Relaxed crystal structures

NbTe2 (P-3m1), relaxed in vdW-DF3-opt2:
{"group": "P-3m1", "cell": {"a": 3.669, "c": 6.761}, "sites": [["Nb", "1a", 0, 0, 0], ["Te", "2d", "1/3", "2/3", 0.2714]]}

TiNb2Te6 (C2/m), relaxed in vdW-DF3-opt2:
{"group": "C2/m", "cell": {"a": 14.652, "b": 3.68, "c": 9.282, "beta": 110.17}, "sites": [["Ti", "2a", 0, 0, 0], ["Nb", "4i", 0.3218, 0, 0.6455], ["Te", "4i", 0.0247, 0, 0.3099], ["Te", "4i", 0.3196, 0, 0.3465], ["Te", "4i", 0.3559, 0, 0.9706]]}

ZrNbTe4 (C2/m), relaxed in vdW-DF3-opt2:
{"group": "C2/m", "cell": {"a": 14.884, "b": 3.778, "c": 6.552, "beta": 115.93}, "sites": [["Zr", "2a", 0, 0, 0], ["Nb", "2d", 0, 0.5, 0.5], ["Te", "4i", 0.136, 0, 0.7964], ["Te", "4i", 0.3621, 0, 0.6902]]}

TiNbTe4 (P2/m), relaxed in vdW-DF3-opt2:
{"group": "P2/m", "cell": {"a": 6.429, "b": 3.699, "c": 6.611, "beta": 90.06}, "sites": [["Ti", "1a", 0, 0, 0], ["Nb", "1e", 0.5, 0.5, 0], ["Te", "2m", 0.3294, 0, 0.2718], ["Te", "2n", 0.8372, 0.5, 0.2665]]}

Nb2PdTe6 (C2/m), relaxed in vdW-DF3-opt2:
{"group": "C2/m", "cell": {"a": 13.636, "b": 3.536, "c": 11.197, "beta": 117.38}, "sites": [["Pd", "2a", 0, 0, 0], ["Nb", "4i", 0.331, 0, 0.7187], ["Te", "4i", -0.0054, 0, 0.2344], ["Te", "4i", 0.2178, 0, 0.1211], ["Te", "4i", 0.3385, 0, 0.459]]}

Nb3Te4S2 (C2/m), relaxed in vdW-DF3-opt2:
{"group": "C2/m", "cell": {"a": 14.431, "b": 3.555, "c": 9.014, "beta": 110.14}, "sites": [["Nb", "2a", 0, 0, 0], ["Nb", "4i", 0.3644, 0, 0.7189], ["Te", "4i", 0.3035, 0, 0.375], ["Te", "4i", 0.3522, 0, 0.0109], ["S", "4i", 0.0265, 0, 0.2985]]}

Nb2PdTe6 (C2/m), relaxed in vdW-DF3-opt2:
{"group": "C2/m", "cell": {"a": 14.323, "b": 3.66, "c": 9.133, "beta": 102.54}, "sites": [["Pd", "2a", 0, 0, 0], ["Nb", "4i", 0.3064, 0, 0.6254], ["Te", "4i", 0.039, 0, 0.3048], ["Te", "4i", 0.3305, 0, 0.3308], ["Te", "4i", 0.356, 0, 0.9454]]}
